Relaxed structures from a DFT study of interstitial Mo in HfO2 (P21/c)

They can include metastable forms, forms that only their symmetry keeps from distorting, and reference structures, such as a clean host or a free molecule. Many lattices were held, and may come from another functional. Learned potentials proposed many of the starting structures, and made any amorphous part.

A supercell with the defect (48 Hf, 1 Mo and 96 O atoms, charge +1, net moment 3 μB), relaxed in HSE06:
145
Lattice="-4.2489 10.3633 -5.2169 4.2489 10.3633 5.2169 11.0918 -5.1816 -5.2374" pbc="T T T"
Hf 7.519 5.38 -8.755
O 6.059 6.57 -7.876
O 6.585 3.847 -7.673
O 6.666 9.041 -7.728
O 8.475 0.879 -7.05
O 3.323 6.013 -7.01
O 8.432 6.038 -6.999
O 8.475 11.232 -7.038
Hf 5.085 10.15 -6.752
Hf 5.026 4.966 -6.692
Hf 7.306 2.377 -6.313
Hf 2.205 7.546 -6.313
Hf 7.285 7.581 -6.278
O -1.133 8.56 -6.112
O 9.026 -1.715 -6.046
O 3.889 3.446 -6.016
O 9.022 3.474 -6.035
O 3.93 8.617 -6.046
O 9.022 8.635 -6.041
O 5.753 1.26 -5.365
O 10.853 1.267 -5.355
O 10.849 6.438 -5.358
O 0.695 11.655 -5.377
O 10.812 -3.916 -5.307
O 0.629 6.424 -5.325
O 5.725 6.429 -5.301
O 5.727 11.614 -5.34
O 10.847 11.6 -5.349
O 1.145 9.098 -5.154
Mo -1.692 10.363 -5.22
O 6.204 3.922 -5.095
O 6.213 9.104 -5.108
O 8.068 1.735 -4.445
O 2.931 6.897 -4.415
O 8.036 6.919 -4.404
O 2.953 12.091 -4.417
O 8.017 12.081 -4.433
O -2.251 12.167 -4.329
Hf 9.78 2.822 -4.155
Hf 9.766 7.989 -4.152
Hf 9.752 -2.364 -4.149
Hf 4.651 2.804 -4.148
Hf -0.41 7.906 -4.145
Hf 4.645 7.981 -4.132
Hf 9.716 13.148 -4.146
Hf -0.442 13.204 -4.131
Hf 4.665 13.17 -4.137
Hf 6.931 0.215 -3.768
Hf 11.987 0.227 -3.704
Hf 1.778 5.379 -3.696
Hf 6.872 5.397 -3.69
Hf 11.999 5.398 -3.709
Hf 1.767 10.583 -3.723
Hf 6.864 10.571 -3.697
Hf 11.982 10.575 -3.723
Hf 6.872 15.758 -3.709
O 8.633 -0.832 -3.451
O 3.482 4.303 -3.411
O 8.593 4.314 -3.426
O -1.725 9.422 -3.37
O 3.472 9.493 -3.425
O 8.596 9.506 -3.44
O 3.481 14.676 -3.423
O 8.595 14.694 -3.418
O 5.372 1.334 -2.789
O 0.168 11.685 -2.751
O 10.418 1.346 -2.737
O 0.201 6.503 -2.724
O 5.299 6.514 -2.71
O 10.429 6.518 -2.744
O 5.298 11.691 -2.72
O 10.425 11.701 -2.748
O 5.291 16.867 -2.733
O 5.897 -1.39 -2.586
O 5.781 3.844 -2.496
O 0.663 3.86 -2.5
O 10.906 3.853 -2.525
O 0.646 9.023 -2.53
O 5.776 9.026 -2.501
O 10.906 9.031 -2.534
O 0.671 14.202 -2.508
O 5.787 14.199 -2.507
O 2.591 0.94 -1.853
O 7.61 0.85 -1.826
O 2.498 6.044 -1.805
O 7.609 6.039 -1.804
O 12.733 6.052 -1.82
O 2.481 11.222 -1.82
O 7.612 11.23 -1.818
O 2.487 16.388 -1.802
Hf 4.437 -0.199 -1.707
Hf 9.333 10.148 -1.555
Hf -0.913 4.984 -1.528
Hf 4.224 4.97 -1.521
Hf 9.341 4.974 -1.547
Hf 4.206 10.147 -1.535
Hf -0.897 10.153 -1.512
Hf -0.904 15.323 -1.525
Hf 4.218 15.318 -1.54
Hf 6.488 2.397 -1.098
Hf 11.54 2.375 -1.107
Hf 1.275 2.457 -1.079
Hf 1.334 7.559 -1.087
Hf 6.439 7.556 -1.092
Hf 11.56 7.564 -1.112
Hf 1.328 12.737 -1.091
Hf 6.425 12.723 -1.089
Hf 1.307 17.885 -1.093
O 3.032 3.459 -0.796
O 8.188 3.463 -0.811
O 13.251 3.453 -0.828
O 3.046 8.642 -0.806
O 8.169 8.625 -0.841
O 3.051 13.806 -0.812
O 4.869 6.445 -0.108
O 9.992 6.441 -0.137
O 4.865 11.608 -0.105
O 0.237 3.94 0.101
O 5.358 3.945 0.104
O 10.478 3.931 0.097
O 0.248 9.118 0.098
O 5.357 9.108 0.115
O 10.48 9.115 0.056
O 0.245 14.282 0.102
O 5.352 14.277 0.11
O 0.168 19.435 0.153
O 2.062 6.92 0.805
O 7.184 6.909 0.797
O 12.275 6.927 0.801
O 2.068 12.085 0.8
O 7.183 12.071 0.791
O 2.081 17.268 0.788
Hf 8.92 7.963 1.033
Hf 3.786 7.99 1.084
Hf 3.78 13.167 1.08
Hf 6.018 5.404 1.518
Hf 6.011 10.573 1.505
O 2.627 4.339 1.795
O 2.633 9.505 1.814
O 7.774 9.506 1.753
O 2.616 14.683 1.798
O 4.443 6.524 2.501
O 4.469 11.704 2.524
O 4.946 9.042 2.745
Hf 3.346 10.143 3.716
